Relaxed structures: Fm-3m Cu(100) on Fm-3m K2S(110)

6 cells of Cu(100) on 1 of K2S(110), with [011] along [1-10]; the film is strained by +3.2% and −2.7% in the plane and −0.3% along its normal. The learned potential PET-MAD placed the film on the substrate, for up to three pairs of terminations. DFT then relaxed up to 6 Å on each side of the interface, with the rest of the substrate held and the rest of the film rigid, and the same atoms of each slab alone.

The interface (Cu42K14S7), relaxed in r2SCAN+rVV10:
63
Lattice="5.2082 0 0 0 7.3655 0 0 0 43.2" pbc="T T F"
K 2.602 1.71 7.334
K 2.602 5.657 7.333
S 5.204 7.364 7.501
S 2.598 3.683 9.849
K 5.205 1.86 9.962
K 5.205 5.505 9.966
S 0 0 12.513
K 2.604 1.841 12.513
K 2.604 5.524 12.513
K 0 1.841 15.117
S 2.604 3.683 15.117
K 0 5.524 15.117
S 0 0 17.721
K 2.604 1.841 17.721
K 2.604 5.524 17.721
S 2.599 3.684 20.241
K 5.204 1.853 20.344
K 5.202 5.516 20.344
K 2.594 1.843 22.78
K 2.596 5.527 22.78
S 5.197 0.005 23.06
Cu 5.189 1.238 25.193
Cu 5.188 6.148 25.191
Cu 5.189 3.693 25.357
Cu 2.584 3.695 25.491
Cu 2.584 1.232 25.579
Cu 2.583 6.16 25.578
Cu 1.214 0.012 27.148
Cu 3.953 0.012 27.147
Cu 1.225 2.46 27.132
Cu 3.943 2.46 27.131
Cu 1.225 4.93 27.131
Cu 3.943 4.931 27.13
Cu 2.584 1.24 28.899
Cu 5.188 1.243 28.941
Cu 2.584 3.695 28.876
Cu 5.188 3.695 28.934
Cu 5.188 6.147 28.941
Cu 2.584 6.15 28.899
Cu 1.282 0.013 30.693
Cu 3.886 0.013 30.693
Cu 1.282 2.468 30.693
Cu 3.886 2.468 30.693
Cu 1.282 4.923 30.693
Cu 3.886 4.923 30.693
Cu 2.584 1.241 32.441
Cu 5.188 1.241 32.441
Cu 2.584 3.696 32.441
Cu 5.188 3.696 32.441
Cu 2.584 6.151 32.441
Cu 5.188 6.151 32.441
Cu 1.282 0.011 34.214
Cu 3.886 0.011 34.214
Cu 1.282 2.466 34.214
Cu 3.886 2.466 34.214
Cu 1.282 4.921 34.214
Cu 3.886 4.921 34.214
Cu 2.584 1.239 35.926
Cu 5.188 1.239 35.926
Cu 2.584 3.694 35.926
Cu 5.188 3.694 35.926
Cu 2.584 6.149 35.926
Cu 5.188 6.149 35.926

The strained slab of Fm-3m Cu(100) alone (Cu42), relaxed in r2SCAN+rVV10:
42
Lattice="5.2082 0 0 0 7.3655 0 0 0 24" pbc="T T F"
Cu 2.582 1.241 6.738
Cu 5.186 1.241 6.738
Cu 2.582 3.696 6.738
Cu 5.185 3.696 6.738
Cu 2.582 6.151 6.738
Cu 5.186 6.151 6.738
Cu 1.28 0.013 8.452
Cu 3.883 0.013 8.452
Cu 1.28 2.468 8.452
Cu 3.883 2.468 8.452
Cu 1.28 4.923 8.452
Cu 3.884 4.924 8.452
Cu 2.581 1.241 10.229
Cu 5.186 1.241 10.228
Cu 2.582 3.696 10.228
Cu 5.186 3.696 10.228
Cu 2.581 6.151 10.229
Cu 5.186 6.151 10.228
Cu 1.28 0.013 12.001
Cu 3.884 0.013 12.001
Cu 1.28 2.468 12.001
Cu 3.884 2.468 12.001
Cu 1.28 4.924 12.001
Cu 3.884 4.924 12.001
Cu 2.582 1.241 13.748
Cu 5.186 1.241 13.748
Cu 2.582 3.697 13.748
Cu 5.186 3.697 13.748
Cu 2.582 6.152 13.748
Cu 5.186 6.152 13.748
Cu 1.279 0.012 15.521
Cu 3.884 0.012 15.521
Cu 1.279 2.467 15.521
Cu 3.884 2.467 15.521
Cu 1.279 4.922 15.521
Cu 3.884 4.922 15.521
Cu 2.582 1.24 17.234
Cu 5.186 1.24 17.234
Cu 2.582 3.695 17.234
Cu 5.186 3.695 17.234
Cu 2.582 6.15 17.234
Cu 5.186 6.15 17.234
